Relaxed surfaces of TiHgCu2S4 (P-42m)

Miller indices refer to the conventional cell with roughly a = 5.5 Å, c = 6.1 Å. A slab's termination, or an adsorbate's site, needn't be the most stable one. Unless it was free, the lattice is the bulk crystal's, which may come from another functional.

A (001) slab (6 Cu, 3 Hg, 12 S and 3 Ti atoms), relaxed in r2SCAN with the first 11 atoms held:
24
Lattice="5.5007 0 0 0 5.5007 0 0 0 30.9553" pbc="T T F"
Hg 0 0 11.601
S 4.138 1.363 13.352
S 1.363 4.138 13.352
Ti 0 0 14.602
Cu 2.75 0 14.602
Cu 0 2.75 14.602
S 1.363 1.363 15.852
S 4.138 4.138 15.852
Hg 0 0 17.603
S 4.138 1.363 19.354
S 1.363 4.138 19.354
S 4.14 1.361 7.465
S 1.361 4.14 7.465
Ti 0 0 8.63
Cu 2.75 0 8.566
Cu 0 2.75 8.566
S 1.371 1.371 9.874
S 4.13 4.13 9.874
Ti 0 0 20.608
Cu 2.75 0 20.616
Cu 0 2.75 20.616
S 1.377 1.377 21.78
S 4.124 4.124 21.78
Hg 0 0 24.122

A (001) slab (12 Cu, 6 Hg, 24 S and 6 Ti atoms), relaxed in r2SCAN:
48
Lattice="7.7791 0 0 0 7.7791 0 0 0 32.7066" pbc="T T F"
Hg 0 0 7.307
S 3.89 1.97 9.122
S 3.89 5.81 9.122
S 0 1.944 9.193
S 0 5.835 9.193
Cu 1.966 1.918 10.346
Cu 5.813 1.918 10.346
Ti 3.89 3.89 10.274
Cu 1.966 5.861 10.346
Cu 5.813 5.861 10.346
Ti 0 0 10.441
S 1.958 3.89 11.571
S 5.821 3.89 11.571
S 1.941 0 11.653
S 5.838 0 11.653
Hg 3.89 3.89 13.307
Hg 0 0 13.383
S 0 1.924 15.123
S 3.89 1.963 15.085
S 3.89 5.817 15.085
S 0 5.855 15.123
Ti 3.89 3.89 16.329
Ti 0 0 16.378
Cu 1.956 1.934 16.353
Cu 5.823 1.934 16.353
Cu 1.956 5.845 16.353
Cu 5.823 5.845 16.353
S 1.927 0 17.621
S 5.852 0 17.621
S 1.966 3.89 17.584
S 5.813 3.89 17.584
Hg 3.89 3.89 19.324
Hg 0 0 19.4
S 0 1.931 21.136
S 3.89 1.949 21.053
S 0 5.848 21.136
S 3.89 5.831 21.053
Ti 3.89 3.89 22.265
Ti 0 0 22.433
Cu 1.971 1.923 22.361
Cu 5.808 1.923 22.361
Cu 1.971 5.856 22.361
Cu 5.808 5.856 22.361
S 1.945 3.89 23.514
S 5.834 3.89 23.514
S 1.92 0 23.585
S 5.859 0 23.585
Hg 3.89 3.89 25.399

A (100) slab (12 Cu, 6 Hg, 24 S and 6 Ti atoms), relaxed in r2SCAN:
48
Lattice="8.1415 0 0 0.7086 8.1106 0 0 0 31.202" pbc="T T F"
Cu 0 0 7.677
S 4.517 2.152 8.712
S 4.333 5.959 8.712
S 8.264 1.865 8.803
S 0.587 6.245 8.803
Ti 4.425 4.055 9.988
Cu 6.349 2.092 10.091
Cu 2.501 6.018 10.091
Ti 0 0 10.184
Hg 2.577 1.692 10.188
Hg 6.273 6.419 10.188
S 6.258 4.007 11.381
S 2.592 4.104 11.381
S 6.309 0.275 11.546
S 2.541 7.836 11.546
Cu 4.425 4.055 12.774
Cu 0 0 12.919
S 4.462 2.204 14.193
S 4.388 5.906 14.193
S 8.184 1.844 14.286
S 0.667 6.266 14.286
Ti 4.425 4.055 15.549
Hg 2.313 1.918 15.601
Cu 6.3 2.043 15.601
Cu 2.55 6.067 15.601
Hg 6.537 6.193 15.601
Ti 0 0 15.653
S 6.266 3.937 16.916
S 2.584 4.174 16.916
S 6.301 0.198 17.009
S 2.549 7.913 17.009
Cu 4.425 4.055 18.283
Cu 0 0 18.428
S 4.539 2.206 19.656
S 4.311 5.904 19.656
S 8.253 1.83 19.821
S 0.598 6.281 19.821
Hg 2.515 1.635 21.014
Ti 4.425 4.055 21.018
Hg 6.335 6.476 21.014
Cu 6.353 2.087 21.111
Cu 2.497 6.023 21.111
Ti 0 0 21.214
S 6.294 4.015 22.399
S 2.556 4.096 22.399
S 6.253 0.257 22.49
S 2.597 7.854 22.49
Cu 4.425 4.055 23.525

A (111) slab (8 Cu, 4 Hg, 16 S and 4 Ti atoms), relaxed in r2SCAN with the first 16 atoms held:
32
Lattice="7.7791 0 0 3.8896 7.1523 0 0 0 26.1244" pbc="T T F"
Hg 3.89 0.403 10.614
Cu 5.834 3.979 10.614
Cu 9.724 3.979 10.614
S 3.89 5.019 11.309
S 7.779 5.038 11.279
S 1.963 1.873 11.567
S 5.816 1.873 11.567
Ti 3.89 2.922 12.246
Cu 1.945 1.864 13.878
Cu 5.834 1.864 13.878
Hg 3.89 5.44 13.878
S 3.89 2.923 14.543
S 7.779 2.903 14.573
S 5.816 6.91 14.831
S 9.742 6.91 14.831
Ti 7.779 0.807 15.51
S 3.89 7.128 6.98
Cu 5.713 6.197 7.739
Cu 9.845 6.197 7.739
Hg 7.779 2.221 7.775
S 7.779 7.124 8.051
S 5.84 3.992 8.298
S 9.718 3.992 8.298
Ti 7.779 4.999 8.967
Hg 7.779 3.346 17.115
Cu 5.868 6.904 17.147
Cu 9.69 6.904 17.147
S 7.779 0.81 17.8
S 3.89 0.736 17.966
S 5.905 4.821 18.126
S 9.653 4.821 18.126
Ti 7.779 5.849 18.762

A (112) slab (10 Cu, 5 Hg, 20 S and 5 Ti atoms), relaxed in r2SCAN with the first 16 atoms held:
40
Lattice="7.7791 0 0 0 9.8255 0 0 0 25.3922" pbc="T T F"
S 0 5.956 10.726
S 3.89 5.984 10.705
Ti 0 3.667 10.914
Hg 3.89 8.579 10.914
Cu 1.945 2.127 12.102
Cu 5.834 2.127 12.102
S 1.963 9.649 12.301
S 5.816 9.649 12.301
S 0 2.904 13.081
S 3.89 2.876 13.102
Ti 3.89 0.587 13.29
Hg 0 5.5 13.29
Cu 1.945 8.873 14.478
Cu 5.834 8.873 14.478
S 1.927 6.57 14.677
S 5.852 6.57 14.677
S 0 9.565 7.278
S 1.95 6.027 7.587
S 5.829 6.027 7.587
Cu 1.647 8.212 7.767
Cu 6.132 8.212 7.767
S 3.89 9.014 8.322
Ti 3.89 6.718 8.481
Hg 0 1.52 8.821
Cu 1.929 5.234 9.711
Cu 5.85 5.234 9.711
S 1.912 2.903 9.927
S 5.867 2.903 9.927
S 3.89 9.642 15.441
S 0 9.572 15.475
Hg 3.89 2.442 15.638
Ti 0 7.334 15.696
Cu 1.948 5.744 16.887
Cu 5.831 5.744 16.887
S 2.015 3.451 17.086
S 5.764 3.451 17.086
S 0 6.547 17.789
S 3.89 6.381 17.943
Ti 3.89 4.191 18.041
Hg 0 0.855 18.628

A (212) slab (12 Cu, 6 Hg, 24 S and 6 Ti atoms), relaxed in r2SCAN with the first 18 atoms held:
48
Lattice="8.1415 0 0 -3.7164 11.725 0 0 0 25.7796" pbc="T T F"
S 0.709 2.166 10.82
S 5.133 2.29 11.155
Cu 5.134 6.788 11.467
S -1.166 5.431 11.797
S 3.292 5.542 12.098
Ti 5.134 4.208 12.419
Hg -0.795 10.07 12.419
Cu 3.275 10.07 12.419
S 5.134 8.73 12.722
S 1.416 8.854 13.058
Cu 5.134 1.627 13.37
S 6.976 0.27 13.7
S 3.292 0.38 14
Hg -0.795 4.909 14.321
Cu 3.275 4.909 14.321
Ti 1.417 10.772 14.321
S 5.134 3.569 14.625
S 1.416 3.692 14.96
S 0.745 1.024 7.36
S 0.717 7.798 7.724
S 2.356 4.425 8.144
Cu 0.467 5.703 8.283
S -1.145 4.188 8.371
Ti 0.697 2.868 8.564
Cu -1.085 8.279 8.845
Hg 2.237 9.04 8.999
S 5.044 7.444 9.286
Cu 0.837 0.238 9.437
S -1.141 10.448 9.819
S 3.331 10.794 10.22
Cu 6.982 3.496 10.503
Hg 2.906 3.562 10.462
Ti 5.123 9.337 10.494
Cu 1.488 8.169 15.275
S 3.263 6.784 15.686
S -0.426 6.954 15.841
Cu -0.473 11.494 16.233
Hg 3.639 11.461 16.205
Ti 1.428 5.6 16.27
S 1.407 10.127 16.511
S -2.307 10.273 16.899
Cu 1.335 2.976 17.186
S 3.154 1.612 17.6
Cu -0.674 5.854 17.81
S -0.433 1.669 17.853
Hg 4.964 5.865 17.972
Ti 1.396 0.417 18.121
S 1.228 4.916 18.425

A (212) slab (12 Cu, 6 Hg, 24 S and 6 Ti atoms), relaxed in r2SCAN with the first 18 atoms held:
48
Lattice="8.1415 0 0 -3.7164 11.725 0 0 0 25.7796" pbc="T T F"
S 0.709 2.166 10.82
S 5.133 2.29 11.155
Cu 5.134 6.788 11.467
S -1.166 5.431 11.797
S 3.292 5.542 12.098
Ti 5.134 4.208 12.419
Hg -0.795 10.07 12.419
Cu 3.275 10.07 12.419
S 5.134 8.73 12.722
S 1.416 8.854 13.058
Cu 5.134 1.627 13.37
S 6.976 0.27 13.7
S 3.292 0.38 14
Hg -0.795 4.909 14.321
Cu 3.275 4.909 14.321
Ti 1.417 10.772 14.321
S 5.134 3.569 14.625
S 1.416 3.692 14.96
S 0.748 1.024 7.362
S 0.715 7.793 7.724
S 2.35 4.43 8.149
Cu 0.456 5.7 8.285
S -1.152 4.179 8.364
Ti 0.695 2.87 8.565
Cu -1.084 8.285 8.848
Hg 2.24 9.029 8.999
S 5.045 7.445 9.285
Cu 0.833 0.236 9.437
S -1.14 10.451 9.822
S 3.329 10.79 10.22
Hg 2.911 3.548 10.462
Cu 6.984 3.498 10.505
Ti 5.123 9.336 10.493
Cu 1.484 8.173 15.275
S 3.265 6.788 15.684
S -0.416 6.954 15.847
Hg 3.648 11.441 16.198
Cu -0.473 11.496 16.232
Ti 1.431 5.596 16.273
S 1.408 10.131 16.514
S -2.301 10.268 16.897
Cu 1.331 2.973 17.183
S 3.152 1.611 17.604
S -0.434 1.662 17.844
Cu -0.674 5.853 17.825
Hg 4.969 5.961 17.854
Ti 1.394 0.414 18.12
S 1.227 4.915 18.427
